Relaxed surfaces of CrIr7 (Fm-3m)

Miller indices refer to the conventional cell with roughly a = 7.7 Å. A slab's termination, or an adsorbate's site, needn't be the most stable one. Unless it was free, the lattice is the bulk crystal's, which may come from another functional.

A (111) slab (2 Cr and 14 Ir atoms, net moment 3.5 μB), relaxed in RPBE with the first 8 atoms held:
16
Lattice="5.4702 0 0 -2.7351 4.7373 0 0 0 21.0196" pbc="T T F"
Cr 0 0 5.914
Ir 2.735 0.01 5.951
Ir 1.376 2.364 5.951
Ir 4.094 2.364 5.951
Ir 0 1.579 8.143
Ir 2.735 1.579 8.143
Ir -1.368 3.948 8.143
Ir 1.368 3.948 8.143
Ir 1.367 0.789 10.348
Ir 4.103 0.789 10.348
Ir 2.735 3.158 10.348
Cr 0 3.158 10.4
Ir 0 0 12.543
Ir -1.341 2.384 12.522
Ir 1.341 2.384 12.522
Ir 0 4.707 12.522

A (111) slab with H added as an adsorbate (6 Cr, 1 H and 42 Ir atoms, net moment 9.8 μB), relaxed in RPBE with the first 24 atoms held:
49
Lattice="0 9.4747 0 -8.2053 4.7373 0 0 0 21.0196" pbc="T T F"
Ir 0 0 5.958
Ir -4.131 2.385 5.983
Ir -1.339 2.385 5.983
Ir -5.47 4.704 5.983
Ir -2.735 4.737 5.958
Ir 0 4.704 5.983
Ir -6.866 7.122 5.983
Ir -4.074 7.122 5.983
Ir -1.396 7.122 5.983
Ir -2.735 9.442 5.983
Ir -5.47 9.475 5.958
Ir -6.809 11.86 5.983
Ir -1.368 0.79 8.143
Cr -5.47 3.158 8.143
Ir -2.735 3.158 8.143
Cr 0 3.158 8.143
Ir -6.838 5.527 8.143
Ir -4.103 5.527 8.143
Ir -1.368 5.527 8.143
Ir -5.47 7.896 8.143
Cr -2.735 7.896 8.143
Ir 0 7.896 8.143
Ir -6.838 10.264 8.143
Ir -4.103 10.264 8.143
Ir -0.001 1.582 10.35
Ir -4.103 3.946 10.349
Ir -1.371 3.939 10.349
Ir -2.735 6.319 10.347
Ir -6.839 8.684 10.347
Ir -4.097 8.692 10.349
Ir -1.371 8.685 10.35
Ir -5.469 11.055 10.349
Ir -2.732 1.577 10.383
Ir -6.841 3.95 10.355
Ir -5.471 6.316 10.377
Ir -0.001 6.318 10.377
Ir -4.106 7.1 12.547
Ir -8.202 9.48 12.547
Ir -4.116 2.376 12.55
Ir -1.37 2.398 12.581
Cr -8.173 4.719 12.592
Ir -5.468 4.749 12.552
Cr -2.739 4.742 12.581
Ir -6.812 7.111 12.552
Ir -1.359 7.082 12.552
Cr -5.477 9.476 12.581
Ir -2.762 9.462 12.581
Ir -6.847 11.835 12.552
H -1.582 0.913 13.631

A (111) slab with H added as an adsorbate (6 Cr, 1 H and 42 Ir atoms, net moment 9.6 μB), relaxed in RPBE with the first 24 atoms held:
49
Lattice="0 9.4747 0 -8.2053 4.7373 0 0 0 21.0196" pbc="T T F"
Ir 0 0 5.958
Ir -4.131 2.385 5.983
Ir -1.339 2.385 5.983
Ir -5.47 4.704 5.983
Ir -2.735 4.737 5.958
Ir 0 4.704 5.983
Ir -6.866 7.122 5.983
Ir -4.074 7.122 5.983
Ir -1.396 7.122 5.983
Ir -2.735 9.442 5.983
Ir -5.47 9.475 5.958
Ir -6.809 11.86 5.983
Ir -1.368 0.79 8.143
Cr -5.47 3.158 8.143
Ir -2.735 3.158 8.143
Cr 0 3.158 8.143
Ir -6.838 5.527 8.143
Ir -4.103 5.527 8.143
Ir -1.368 5.527 8.143
Ir -5.47 7.896 8.143
Cr -2.735 7.896 8.143
Ir 0 7.896 8.143
Ir -6.838 10.264 8.143
Ir -4.103 10.264 8.143
Ir 0 1.58 10.347
Ir -1.366 3.947 10.347
Ir -2.735 6.318 10.347
Ir -6.839 8.684 10.347
Ir -4.102 8.684 10.347
Ir -1.369 8.685 10.347
Ir -2.741 1.583 10.379
Ir -6.835 3.946 10.354
Ir -4.105 3.946 10.354
Ir -5.47 6.309 10.379
Ir -8.199 11.057 10.379
Ir -5.47 11.057 10.354
Ir -1.371 2.37 12.548
Ir -6.837 7.102 12.548
Ir -4.103 7.102 12.548
Ir -1.364 7.107 12.548
Ir -8.202 9.477 12.548
Ir -2.738 9.477 12.548
Cr -0.017 0.01 12.586
Ir -4.066 2.347 12.579
Cr -2.718 4.747 12.586
Ir -5.47 4.78 12.579
Cr -5.47 9.455 12.586
Ir -6.875 11.822 12.579
H -5.47 3.158 13.586
